Relaxed crystal structures

GeWO4 (C2/c), relaxed in r2SCAN+D4:
{"group": "I2/a", "cell": {"a": 5.102, "b": 11.751, "c": 5.502, "beta": 89.06}, "sites": [["Ge", "4e", 0.25, 0.1593, 0], ["W", "4e", 0.25, 0.633, 0], ["O", "8f", -0.0136, 0.7192, 0.1495], ["O", "8f", 0.8888, 0.4518, 0.2199]]}

Bi2WO6 (Fmm2), relaxed in r2SCAN+D4:
{"group": "Fmm2", "cell": {"a": 16.289, "b": 5.486, "c": 5.535}, "sites": [["W", "4a", 0, 0, 0], ["O", "8c", 0, 0.2495, 0.2082], ["O", "8d", 0.1125, 0, 0.9321], ["Bi", "8d", 0.3272, 0, 0.0476], ["O", "8b", 0.25, 0.25, 0.2489]]}

WSb2O6 (P-3), relaxed in r2SCAN+D4:
{"group": "P-3", "cell": {"a": 5.263, "c": 6.417}, "sites": [["W", "1a", 0, 0, 0], ["Sb", "2d", "1/3", "2/3", 0.3211], ["O", "6g", 0.2661, 0.3185, 0.1709]]}

WTeO5 (P4), relaxed in r2SCAN:
{"group": "P4", "cell": {"a": 5.128, "c": 3.91}, "sites": [["W", "1a", 0, 0, 0], ["Te", "1b", 0.5, 0.5, 0.1442], ["O", "1a", 0, 0, 0.4496], ["O", "4d", 0.2142, 0.7, 0.9422]]}

Hg2WO4 (I222), relaxed in r2SCAN+D4:
{"group": "I222", "cell": {"a": 4.246, "b": 7.31, "c": 8.244}, "sites": [["Hg", "4i", 0, 0, 0.3449], ["W", "2b", 0.5, 0, 0], ["O", "8k", 0.2353, 0.3594, 0.3711]]}

BiGaWO6 (P312), relaxed in r2SCAN:
{"group": "P312", "cell": {"a": 5.157, "c": 4.956}, "sites": [["Bi", "1a", 0, 0, 0], ["Ga", "1d", "1/3", "2/3", 0.5], ["W", "1f", "2/3", "1/3", 0.5], ["O", "6l", 0.3762, 0.0078, 0.284]]}

BiScWO6 (P3), relaxed in r2SCAN:
{"group": "P3", "cell": {"a": 5.32, "c": 4.984}, "sites": [["Bi", "1a", 0, 0, 0], ["Sc", "1b", "1/3", "2/3", 0.434], ["W", "1c", "2/3", "1/3", 0.49], ["O", "3d", 0.365, 0.0272, 0.2433], ["O", "3d", 0.3893, 0.3723, 0.6753]]}

BiAlWO6 (P3), relaxed in r2SCAN+D4:
{"group": "P3", "cell": {"a": 5.058, "c": 5.019}, "sites": [["Bi", "1a", 0, 0, 0], ["Al", "1b", "1/3", "2/3", 0.4453], ["W", "1c", "2/3", "1/3", 0.4858], ["O", "3d", 0.3692, -0.0005, 0.248], ["O", "3d", 0.3769, 0.383, 0.6673]]}

AlWSbO6 (P3), relaxed in r2SCAN:
{"group": "P3", "cell": {"a": 5.045, "c": 5.393}, "sites": [["Sb", "1a", 0, 0, 0], ["Al", "1b", "1/3", "2/3", 0.3762], ["W", "1c", "2/3", "1/3", 0.4354], ["O", "3d", 0.3447, -0.0034, 0.1939], ["O", "3d", 0.3823, 0.3915, 0.583]]}
